Relaxed surfaces of CsTeTaO6 (Imma)

Miller indices refer to the conventional cell with roughly a = 7.4 Å, b = 7.2 Å, c = 10.3 Å. A slab's termination, or an adsorbate's site, needn't be the most stable one. Unless it was free, the lattice is the bulk crystal's, which may come from another functional.

A (110) slab (8 Cs, 48 O, 8 Ta and 8 Te atoms), relaxed in r2SCAN with the first 22 atoms held:
72
Lattice="10.3275 0 0 0 10.3241 0 0 0 26.7908" pbc="T T F"
Te 0 0 12.105
Ta 2.582 2.581 12.105
Te 5.164 5.162 12.105
Ta 7.746 7.743 12.105
O 3.902 3.905 12.773
O 9.066 9.067 12.773
O 3.233 1.269 13.395
Cs 6.417 1.269 13.395
O 9.608 1.269 13.395
O 1.262 3.227 13.439
O 6.425 4.473 13.351
Cs 1.254 6.431 13.395
O 4.444 6.431 13.395
O 8.396 6.431 13.395
O 6.425 8.389 13.439
O 1.262 9.635 13.351
O 9.066 3.796 14.018
O 3.902 8.958 14.018
Te 0 2.539 14.686
Ta 7.746 5.12 14.686
Te 5.164 7.701 14.686
Ta 2.582 10.282 14.686
Cs 0.867 1.642 7.765
O 5.088 1.864 7.897
O 0.802 7.955 7.918
O 8.252 1.377 8.335
O 1.193 4.621 8.343
O 3.872 4.005 8.954
O 8.989 9.109 8.964
Te 5.035 2.59 9.531
Te 0.033 7.889 9.534
Ta 7.849 0.234 9.627
Ta 2.348 5.064 9.609
O 1.463 6.744 10.202
O 6.222 1.214 10.253
O 3.691 1.882 10.633
Cs 8.983 3.956 10.744
O 9.17 7.028 10.73
O 0.762 9.198 10.73
O 5.906 3.777 10.797
O 7.093 9.003 10.833
O 9.058 0.836 10.942
O 1.746 3.936 10.945
O 3.914 5.857 10.9
Cs 4.007 8.934 10.865
O 1.239 1.284 11.465
O 6.495 6.367 11.462
O 1.331 1.333 15.329
O 6.403 6.417 15.326
O 6.909 3.765 15.846
O 3.894 6.864 15.849
O 9.077 1.844 15.891
Cs 9.171 9.09 15.926
Cs 3.819 3.745 16.047
O 0.743 3.923 15.994
O 1.93 9.022 15.958
O 4.006 0.672 16.061
O 5.925 8.827 16.061
O 8.855 5.819 16.158
O 1.058 6.487 16.538
O 6.626 0.956 16.589
Ta 7.512 2.637 17.182
Ta 2.686 7.467 17.164
Te 10.199 5.111 17.26
Te 5.197 10.135 17.257
O 9.035 3.696 17.837
O 3.825 8.916 17.827
O 6.356 3.079 18.448
O 3.088 6.323 18.456
O 10.251 5.837 18.894
O 5.966 10.07 18.873
Cs 6.031 6.058 19.026
